Relaxed surfaces of Y3GaS6 (R3)

Miller indices refer to the conventional cell with roughly a = 6.7 Å, c = 18.0 Å. A slab's termination, or an adsorbate's site, needn't be the most stable one. Unless it was free, the lattice is the bulk crystal's, which may come from another functional.

A (0001) slab (3 Ga, 18 S and 9 Y atoms), relaxed in r2SCAN with the first 15 atoms held:
30
Lattice="6.7344 0 0 -3.3672 5.8322 0 0 0 32.5478" pbc="T T F"
S -1.043 2.244 11.925
S 1.945 3.807 11.925
S -0.902 5.613 11.925
Y 0 0 12.961
Ga 0 3.888 13.619
S 0.88 1.927 14.792
S -2.138 4.107 14.792
S 1.258 5.63 14.792
Y 3.367 1.944 15.935
Y 0 0 16.625
S 2.324 0.3 17.894
S 5.312 1.863 17.894
S 2.465 3.669 17.894
Y 0 3.888 18.929
Ga 3.367 1.944 19.587
S 4.551 0.173 8.763
S 1.241 1.804 8.763
S 4.309 3.855 8.763
Ga 0 0 8.925
Y 0 3.888 9.995
Y 3.367 1.944 10.552
S 4.278 0.031 20.791
S 1.255 2.112 20.791
S 4.569 3.689 20.791
Y 0 0 22.338
Y 0 3.888 22.723
Y 3.367 1.944 22.814
S -1.028 1.834 23.905
S 2.293 4.025 23.905
S -1.265 5.806 23.905

A (0001) slab (3 Ga, 18 S and 9 Y atoms), relaxed in r2SCAN with the first 12 atoms held:
30
Lattice="6.7344 0 0 -3.3672 5.8322 0 0 0 32.5158" pbc="T T F"
Y 0 0 12.929
Y 0 3.888 13.619
S -0.902 1.725 14.887
S 2.324 4.188 14.887
S -1.422 5.751 14.887
Y 3.367 1.944 15.923
Ga 0 0 16.581
S 4.597 0.218 17.754
S 1.258 1.742 17.754
S 4.247 3.871 17.754
Y 0 3.888 18.897
Y 3.367 1.944 19.587
S 2.297 0.046 8.212
S 5.546 1.966 8.212
S 2.259 3.82 8.212
Ga 3.367 1.944 8.497
Y 0 0 9.62
Y 0 3.888 9.787
S 0.866 1.992 11.478
S -2.076 4.086 11.478
S 1.209 5.587 11.478
S -1.177 2.138 20.989
S 2.104 3.744 20.989
S -0.927 5.782 20.989
Y 0 0 22.211
Y 3.367 1.944 22.954
Ga 0 3.888 23.617
S 0.925 1.906 24.026
S -2.179 4.078 24.026
S 1.254 5.681 24.026
